Relaxed structures from a DFT study of interstitial Fe at the Frank partial of interstitial type in Si (Fd-3m)

They can include metastable forms and reference structures, such as a clean host or a free molecule. Learned potentials proposed many of the starting structures, and made any amorphous part.

The defect in the dipole's cell (FeSi624, charge +1, net moment 3 μB), relaxed in r2SCAN:
625
Lattice="20.0514 -20.3168 -0.0005 20.2121 20.3168 -0.0013 0 0 15.3992" pbc="T T T"
Si 25.357 -12.391 0.02
Si 18.649 -9.757 0.018
Si 14.119 -9.16 0.003
Si 20.899 -9.008 0.038
Si 14.132 -6.77 0.042
Si 25.558 6.793 0.045
Si 18.795 9.022 0.038
Si 25.579 9.185 0.003
Si 21.043 9.772 0.017
Si 14.336 12.401 0.02
Si 25.372 -10.048 0.058
Si 27.657 -9.519 0.101
Si 27.655 -7.137 0.117
Si 20.922 -6.655 0.078
Si 29.918 -6.555 0.13
Si 23.204 -5.969 0.098
Si 16.367 -5.899 0.067
Si 23.241 -3.588 0.136
Si 16.376 -3.52 0.117
Si 11.797 -2.812 0.12
Si 18.654 -2.742 0.127
Fe 25.661 2.009 0.124
Si 21.009 2.738 0.13
Si 23.271 3.547 0.109
Si 16.446 3.606 0.139
Si 23.326 5.925 0.065
Si 16.49 5.981 0.099
Si 9.775 6.563 0.131
Si 18.768 6.671 0.078
Si 12.039 7.145 0.119
Si 12.036 9.527 0.102
Si 14.32 10.057 0.058
Si 29.94 -4.158 0.174
Si 25.541 -2.904 0.153
Si 18.692 -0.371 0.192
Si 20.964 0.37 0.194
Si 28.023 2.817 0.163
Si 14.16 2.895 0.167
Si 9.755 4.166 0.176
Si 25.499 -0.47 0.266
Si 14.17 0.474 0.279
Si 11.91 -0.295 0.425
Si 27.821 0.34 0.438
Si 8.301 -1.339 1.472
Si 31.391 1.35 1.473
Si 6.013 -1.136 1.598
Si 33.68 1.147 1.6
Si 19.748 -19.147 1.75
Si 35.848 -1.946 1.739
Si 33.738 -1.115 1.656
Si 5.953 1.126 1.656
Si 3.844 1.956 1.739
Si 37.813 1.98 1.731
Si 22.09 18.348 1.732
Si 19.943 19.158 1.749
Si 17.562 -15.996 1.835
Si 6.386 -4.768 1.84
Si 8.503 -3.634 1.84
Si 31.196 3.646 1.844
Si 33.313 4.785 1.838
Si 22.131 16.007 1.835
Si 24.117 -16.061 1.869
Si 19.756 -15.203 1.854
Si 26.441 -13.251 1.944
Si 13.083 -13.206 1.869
Si 19.754 -12.872 1.897
Si 15.266 -12.23 1.888
Si 21.988 -12.143 1.919
Si 15.272 -9.873 1.925
Si 10.81 -9.572 1.891
Si 17.501 -9.018 1.946
Si 10.854 -7.194 1.888
Si 33.333 -4.733 1.897
Si 35.627 -4.246 1.868
Si 6.361 4.74 1.897
Si 28.844 7.217 1.889
Si 22.193 9.034 1.945
Si 28.887 9.595 1.89
Si 24.421 9.889 1.926
Si 17.705 12.155 1.918
Si 24.431 12.246 1.887
Si 19.939 12.884 1.896
Si 26.614 13.223 1.866
Si 13.252 13.259 1.944
Si 19.937 15.215 1.853
Si 28.739 -10.438 2.03
Si 22.01 -9.808 1.96
Si 24.285 -9.181 1.984
Si 31 -7.49 2.04
Si 24.307 -6.817 2.021
Si 17.516 -6.657 1.987
Si 26.587 -6.2 2.044
Si 12.976 -6.031 1.971
Si 19.779 -5.884 2.007
Si 12.963 -3.595 2.035
Si 19.807 -3.521 2.048
Si 15.223 -2.737 2.05
Si 26.766 3.612 2.033
Si 19.91 5.895 2.006
Si 26.722 6.05 1.963
Si 13.105 6.21 2.047
Si 22.171 6.672 1.986
Si 15.384 6.829 2.021
Si 8.693 7.499 2.041
Si 15.407 9.192 1.985
Si 17.682 9.82 1.96
Si 10.953 10.447 2.03
Si 26.63 -3.789 2.083
Si 28.907 -3.146 2.132
Si 22.096 -2.793 2.067
Si 22.106 -0.419 2.119
Si 17.561 0.422 2.126
Si 17.585 2.798 2.068
Si 24.441 2.753 2.065
Si 10.789 3.158 2.135
Si 19.872 3.532 2.051
Si 13.067 3.802 2.083
Si 15.296 -0.341 2.177
Si 24.376 0.331 2.186
Si 28.818 -0.707 2.44
Si 10.875 0.72 2.425
Si 8.825 -0.068 3.335
Si 30.871 0.085 3.339
Si 5.037 -1.927 3.545
Si 34.656 1.94 3.546
Si 32.539 -1.586 3.576
Si 2.882 -1.159 3.647
Si 36.81 1.17 3.647
Si 7.153 1.596 3.575
Si 20.759 -18.343 3.679
Si 36.846 -1.143 3.663
Si 2.845 1.154 3.663
Si 18.932 18.354 3.679
Si 20.831 -16.001 3.774
Si 23.047 -15.262 3.797
Si 16.468 -15.228 3.766
Si 16.431 -12.906 3.809
Si 23.078 -12.948 3.841
Si 18.644 -12.099 3.826
Si 11.955 -10.231 3.817
Si 9.706 -6.54 3.803
Si 5.182 -4.217 3.756
Si 9.726 -4.15 3.788
Si 32.25 -3.872 3.818
Si 7.444 3.882 3.819
Si 29.965 4.168 3.787
Si 34.512 4.229 3.756
Si 29.99 6.559 3.803
Si 32.124 7.721 3.796
Si 27.741 10.25 3.816
Si 21.051 12.112 3.825
Si 27.785 12.615 3.795
Si 23.263 12.919 3.808
Si 16.615 12.959 3.841
Si 23.227 15.241 3.765
Si 16.645 15.272 3.796
Si 18.861 16.012 3.773
Si 25.357 -12.391 3.869
Si 25.372 -10.047 3.907
Si 18.648 -9.758 3.868
Si 14.116 -9.164 3.853
Si 20.897 -9.01 3.888
Si 14.132 -6.772 3.892
Si 20.92 -6.659 3.928
Si 23.2 -5.971 3.949
Si 16.367 -5.899 3.916
Si 23.33 5.924 3.913
Si 16.491 5.981 3.949
Si 18.769 6.671 3.929
Si 25.568 6.785 3.892
Si 18.796 9.021 3.888
Si 25.583 9.179 3.851
Si 21.044 9.771 3.867
Si 14.32 10.057 3.908
Si 14.336 12.4 3.87
Si 27.656 -9.517 3.95
Si 27.654 -7.134 3.967
Si 29.917 -6.553 3.979
Si 29.939 -4.154 4.026
Si 23.242 -3.595 3.989
Si 16.378 -3.519 3.967
Si 25.528 -2.888 4.015
Si 11.797 -2.812 3.97
Si 18.657 -2.74 3.978
Si 18.704 -0.368 4.04
Si 20.981 0.375 4.043
Si 21.029 2.746 3.975
Si 27.901 2.812 3.981
Si 14.16 2.895 4.017
Si 23.305 3.546 3.992
Si 16.445 3.606 3.99
Si 9.756 4.166 4.026
Si 9.775 6.563 3.981
Si 12.038 7.145 3.968
Si 12.036 9.527 3.952
Si 25.528 -0.467 4.135
Si 14.17 0.474 4.13
Si 11.91 -0.295 4.275
Si 27.783 0.303 4.288
Si 8.3 -1.339 5.322
Si 31.393 1.353 5.326
Si 6.013 -1.136 5.447
Si 33.681 1.147 5.449
Si 33.739 -1.114 5.505
Si 5.953 1.125 5.505
Si 19.748 -19.147 5.6
Si 35.848 -1.946 5.588
Si 3.843 1.956 5.589
Si 37.814 1.98 5.582
Si 22.09 18.348 5.582
Si 19.943 19.158 5.599
Si 24.117 -16.061 5.718
Si 17.56 -15.996 5.686
Si 19.755 -15.203 5.704
Si 13.081 -13.208 5.717
Si 19.753 -12.872 5.747
Si 15.264 -12.231 5.737
Si 10.809 -9.574 5.741
Si 10.855 -7.195 5.737
Si 6.386 -4.768 5.69
Si 33.332 -4.731 5.747
Si 35.627 -4.246 5.718
Si 8.503 -3.635 5.689
Si 31.19 3.648 5.688
Si 6.361 4.741 5.747
Si 33.307 4.783 5.688
Si 28.841 7.212 5.738
Si 28.887 9.591 5.74
Si 24.432 12.244 5.735
Si 19.939 12.884 5.746
Si 26.614 13.223 5.716
Si 19.937 15.215 5.703
Si 22.132 16.006 5.685
Si 26.441 -13.25 5.794
Si 21.988 -12.144 5.769
Si 15.272 -9.874 5.775
Si 22.009 -9.809 5.81
Si 24.284 -9.182 5.834
Si 17.5 -9.019 5.796
Si 17.516 -6.657 5.837
Si 12.976 -6.032 5.82
Si 26.722 6.045 5.822
Si 22.175 6.67 5.837
Si 22.194 9.032 5.794
Si 15.408 9.192 5.835
Si 17.683 9.819 5.81
Si 24.424 9.885 5.774
Si 17.705 12.155 5.768
Si 13.251 13.26 5.794
Si 28.739 -10.437 5.879
Si 31 -7.489 5.889
Si 24.306 -6.819 5.87
Si 26.586 -6.201 5.895
Si 19.778 -5.883 5.856
Si 26.624 -3.794 5.931
Si 12.964 -3.595 5.884
Si 19.809 -3.52 5.898
Si 22.097 -2.79 5.917
Si 15.225 -2.736 5.899
Si 24.476 2.743 5.905
Si 17.592 2.798 5.916
Si 19.88 3.531 5.899
Si 26.731 3.609 5.891
Si 13.067 3.803 5.933
Si 19.913 5.894 5.855
Si 13.105 6.21 5.897
Si 15.385 6.829 5.871
Si 8.693 7.499 5.89
Si 10.953 10.448 5.88
Si 28.902 -3.15 5.985
Si 22.121 -0.414 5.974
Si 15.3 -0.341 6.026
Si 24.386 0.349 6.025
Si 17.566 0.422 5.973
Si 10.789 3.158 5.986
Si 28.819 -0.714 6.284
Si 10.875 0.72 6.274
Si 8.825 -0.068 7.185
Si 30.868 0.079 7.186
Si 5.037 -1.927 7.394
Si 32.54 -1.587 7.425
Si 7.153 1.596 7.425
Si 34.654 1.94 7.396
Si 20.758 -18.343 7.53
Si 2.882 -1.159 7.497
Si 36.845 -1.143 7.512
Si 2.845 1.154 7.514
Si 36.809 1.17 7.497
Si 18.931 18.354 7.528
Si 20.832 -16.001 7.624
Si 23.048 -15.262 7.646
Si 16.464 -15.228 7.617
Si 5.182 -4.217 7.606
Si 9.726 -4.151 7.637
Si 29.967 4.166 7.635
Si 34.508 4.229 7.605
Si 32.123 7.72 7.645
Si 27.784 12.613 7.645
Si 23.227 15.239 7.615
Si 16.645 15.272 7.646
Si 18.861 16.012 7.623
Si 16.429 -12.907 7.658
Si 23.078 -12.949 7.691
Si 25.357 -12.392 7.719
Si 18.642 -12.099 7.676
Si 11.955 -10.233 7.667
Si 18.647 -9.759 7.717
Si 14.115 -9.165 7.703
Si 20.896 -9.011 7.738
Si 14.132 -6.773 7.742
Si 9.706 -6.541 7.652
Si 32.249 -3.872 7.668
Si 7.443 3.882 7.669
Si 29.989 6.556 7.652
Si 25.563 6.786 7.743
Si 18.797 9.021 7.738
Si 25.581 9.179 7.703
Si 21.045 9.772 7.715
Si 27.74 10.248 7.666
Si 21.051 12.112 7.674
Si 14.336 12.401 7.719
Si 23.265 12.916 7.657
Si 16.615 12.959 7.69
Si 25.372 -10.048 7.757
Si 27.656 -9.519 7.801
Si 27.653 -7.136 7.816
Si 20.92 -6.66 7.778
Si 29.917 -6.555 7.83
Si 23.198 -5.972 7.798
Si 16.366 -5.9 7.766
Si 23.242 -3.596 7.837
Si 16.378 -3.519 7.817
Si 11.797 -2.812 7.819
Si 18.656 -2.74 7.827
Si 21.033 2.748 7.827
Si 27.902 2.822 7.826
Si 23.308 3.534 7.812
Si 16.449 3.606 7.838
Si 23.328 5.914 7.765
Si 16.492 5.981 7.798
Si 9.775 6.563 7.83
Si 18.771 6.67 7.777
Si 12.038 7.146 7.818
Si 12.036 9.528 7.801
Si 14.32 10.058 7.757
Si 29.937 -4.158 7.875
Si 25.527 -2.888 7.863
Si 18.705 -0.368 7.89
Si 20.98 0.376 7.89
Si 14.162 2.895 7.866
Si 9.755 4.166 7.875
Si 25.52 -0.467 7.975
Si 14.171 0.474 7.978
Si 11.911 -0.295 8.124
Si 27.778 0.305 8.128
Si 8.301 -1.339 9.172
Si 31.389 1.35 9.174
Si 6.013 -1.136 9.297
Si 33.677 1.147 9.298
Si 35.848 -1.946 9.438
Si 33.739 -1.115 9.355
Si 5.953 1.125 9.355
Si 3.844 1.956 9.439
Si 37.811 1.979 9.434
Si 22.089 18.348 9.431
Si 19.943 19.158 9.449
Si 19.746 -19.148 9.451
Si 17.562 -15.996 9.534
Si 6.386 -4.768 9.54
Si 8.503 -3.635 9.539
Si 31.186 3.646 9.537
Si 33.304 4.782 9.54
Si 22.132 16.006 9.534
Si 24.117 -16.061 9.568
Si 19.756 -15.203 9.553
Si 26.441 -13.251 9.643
Si 13.079 -13.209 9.567
Si 19.753 -12.872 9.596
Si 15.263 -12.232 9.587
Si 21.988 -12.144 9.618
Si 15.271 -9.875 9.625
Si 10.808 -9.574 9.59
Si 17.5 -9.019 9.646
Si 10.854 -7.195 9.587
Si 33.332 -4.732 9.595
Si 35.627 -4.246 9.567
Si 6.361 4.74 9.597
Si 28.84 7.212 9.586
Si 22.194 9.035 9.644
Si 28.887 9.591 9.59
Si 24.424 9.884 9.626
Si 17.705 12.155 9.618
Si 24.432 12.243 9.587
Si 19.939 12.883 9.595
Si 26.614 13.223 9.565
Si 13.252 13.259 9.643
Si 19.937 15.215 9.552
Si 28.739 -10.439 9.729
Si 22.009 -9.809 9.66
Si 24.284 -9.183 9.684
Si 31 -7.49 9.739
Si 24.306 -6.819 9.719
Si 17.515 -6.657 9.687
Si 26.586 -6.202 9.744
Si 12.976 -6.032 9.67
Si 19.778 -5.884 9.705
Si 12.964 -3.595 9.734
Si 19.808 -3.52 9.747
Si 15.224 -2.736 9.748
Si 24.477 2.742 9.733
Si 19.88 3.532 9.746
Si 26.731 3.609 9.741
Si 19.912 5.895 9.706
Si 26.722 6.045 9.671
Si 13.105 6.21 9.746
Si 22.173 6.674 9.681
Si 15.385 6.828 9.72
Si 8.693 7.498 9.74
Si 15.408 9.192 9.684
Si 17.683 9.819 9.659
Si 10.953 10.447 9.73
Si 26.623 -3.795 9.777
Si 28.901 -3.151 9.833
Si 22.096 -2.79 9.764
Si 22.12 -0.415 9.821
Si 17.564 0.422 9.821
Si 17.591 2.798 9.767
Si 10.789 3.158 9.835
Si 13.068 3.802 9.781
Si 15.298 -0.341 9.875
Si 24.386 0.347 9.87
Si 28.814 -0.713 10.126
Si 10.875 0.72 10.123
Si 8.825 -0.069 11.034
Si 30.864 0.075 11.033
Si 5.037 -1.927 11.244
Si 34.648 1.938 11.248
Si 32.539 -1.589 11.274
Si 2.882 -1.159 11.347
Si 36.805 1.169 11.348
Si 7.153 1.596 11.275
Si 20.759 -18.343 11.379
Si 36.845 -1.144 11.362
Si 2.845 1.154 11.363
Si 18.931 18.354 11.379
Si 20.831 -16.001 11.474
Si 23.048 -15.262 11.496
Si 16.47 -15.228 11.465
Si 16.431 -12.907 11.507
Si 23.078 -12.949 11.54
Si 18.644 -12.099 11.525
Si 11.954 -10.231 11.517
Si 9.706 -6.54 11.502
Si 5.182 -4.216 11.455
Si 9.726 -4.15 11.487
Si 32.25 -3.874 11.517
Si 7.444 3.882 11.518
Si 29.96 4.168 11.485
Si 34.515 4.228 11.45
Si 29.987 6.558 11.502
Si 32.122 7.722 11.494
Si 27.74 10.25 11.515
Si 21.05 12.112 11.524
Si 27.784 12.615 11.494
Si 23.263 12.919 11.507
Si 16.615 12.959 11.54
Si 23.227 15.241 11.465
Si 16.645 15.272 11.495
Si 18.861 16.011 11.473
Si 25.357 -12.392 11.569
Si 25.372 -10.048 11.607
Si 18.648 -9.759 11.567
Si 14.115 -9.164 11.553
Si 20.896 -9.011 11.587
Si 14.131 -6.772 11.591
Si 20.919 -6.66 11.627
Si 23.198 -5.972 11.647
Si 16.366 -5.9 11.616
Si 23.304 3.555 11.621
Si 23.328 5.931 11.613
Si 16.491 5.981 11.648
Si 18.769 6.671 11.627
Si 25.569 6.781 11.596
Si 18.796 9.022 11.588
Si 25.583 9.177 11.556
Si 21.044 9.772 11.566
Si 14.32 10.057 11.607
Si 14.336 12.4 11.569
Si 27.656 -9.52 11.65
Si 27.655 -7.138 11.664
Si 29.918 -6.555 11.68
Si 29.938 -4.157 11.722
Si 23.239 -3.596 11.685
Si 16.377 -3.519 11.666
Si 25.526 -2.89 11.71
Si 11.797 -2.812 11.669
Si 18.655 -2.74 11.675
Si 18.7 -0.367 11.738
Si 20.975 0.376 11.735
Si 21.029 2.748 11.678
Si 27.891 2.809 11.684
Si 14.16 2.895 11.716
Si 16.446 3.606 11.688
Si 9.756 4.166 11.725
Si 9.775 6.563 11.68
Si 12.039 7.145 11.668
Si 12.036 9.527 11.651
Si 25.525 -0.468 11.817
Si 14.17 0.474 11.827
Si 11.91 -0.295 11.974
Si 27.778 0.302 11.976
Si 8.301 -1.339 13.022
Si 31.378 1.339 13.026
Si 6.013 -1.136 13.147
Si 33.737 -1.117 13.205
Si 5.953 1.126 13.205
Si 33.671 1.144 13.151
Si 19.748 -19.148 13.3
Si 35.848 -1.946 13.288
Si 3.844 1.956 13.288
Si 37.813 1.979 13.282
Si 22.089 18.348 13.281
Si 19.943 19.158 13.299
Si 24.117 -16.061 13.418
Si 17.562 -15.996 13.385
Si 19.756 -15.203 13.403
Si 13.083 -13.206 13.413
Si 19.754 -12.872 13.446
Si 15.266 -12.23 13.436
Si 10.808 -9.574 13.44
Si 10.854 -7.195 13.436
Si 6.386 -4.768 13.389
Si 33.332 -4.733 13.445
Si 35.627 -4.246 13.417
Si 8.503 -3.634 13.389
Si 31.206 3.642 13.366
Si 6.361 4.74 13.447
Si 33.318 4.786 13.385
Si 28.837 7.212 13.435
Si 28.884 9.592 13.439
Si 24.431 12.246 13.436
Si 19.939 12.884 13.446
Si 26.614 13.223 13.415
Si 19.937 15.215 13.402
Si 22.131 16.007 13.384
Si 26.441 -13.251 13.493
Si 21.988 -12.144 13.468
Si 15.272 -9.873 13.474
Si 22.009 -9.809 13.509
Si 24.285 -9.182 13.534
Si 17.501 -9.019 13.495
Si 17.515 -6.658 13.537
Si 12.975 -6.031 13.52
Si 26.715 6.035 13.536
Si 22.171 6.673 13.535
Si 22.192 9.035 13.495
Si 15.407 9.192 13.534
Si 17.682 9.82 13.51
Si 24.421 9.889 13.473
Si 17.705 12.155 13.468
Si 13.252 13.258 13.493
Si 28.739 -10.439 13.579
Si 31 -7.491 13.589
Si 24.306 -6.819 13.568
Si 26.588 -6.207 13.593
Si 19.777 -5.885 13.555
Si 26.629 -3.8 13.617
Si 12.963 -3.595 13.584
Si 19.804 -3.522 13.597
Si 22.092 -2.795 13.613
Si 15.223 -2.737 13.598
Si 24.397 2.74 13.569
Si 17.587 2.798 13.615
Si 19.875 3.532 13.596
Si 26.744 3.585 13.624
Si 13.067 3.802 13.632
Si 19.91 5.895 13.556
Si 13.104 6.21 13.596
Si 15.384 6.829 13.57
Si 8.693 7.498 13.59
Si 10.953 10.446 13.58
Si 28.905 -3.152 13.683
Si 22.089 -0.421 13.675
Si 15.297 -0.341 13.725
Si 24.35 0.334 13.692
Si 17.562 0.422 13.671
Si 10.789 3.158 13.685
Si 28.807 -0.71 13.975
Si 10.875 0.719 13.974
Si 8.825 -0.069 14.884
Si 30.863 0.069 14.897
Si 5.037 -1.927 15.094
Si 32.541 -1.591 15.125
Si 7.153 1.597 15.125
Si 34.652 1.938 15.094
Si 20.759 -18.343 15.229
Si 2.882 -1.159 15.197
Si 36.845 -1.144 15.212
Si 2.845 1.154 15.213
Si 36.808 1.169 15.195
Si 18.931 18.354 15.228
Si 20.832 -16.001 15.324
Si 23.048 -15.262 15.346
Si 16.469 -15.228 15.316
Si 5.182 -4.216 15.305
Si 9.726 -4.15 15.337
Si 30.033 4.213 15.318
Si 34.513 4.228 15.303
Si 30.001 6.591 15.35
Si 32.137 7.734 15.343
Si 27.784 12.615 15.344
Si 23.227 15.241 15.315
Si 16.645 15.272 15.346
Si 18.861 16.012 15.323
Si 16.431 -12.906 15.358
Si 23.078 -12.948 15.39
Si 18.644 -12.098 15.375
Si 11.959 -10.222 15.366
Si 9.706 -6.54 15.352
Si 32.252 -3.876 15.368
Si 7.444 3.882 15.368
Si 27.74 10.25 15.366
Si 21.05 12.113 15.374
Si 23.263 12.919 15.357
Si 16.615 12.959 15.39
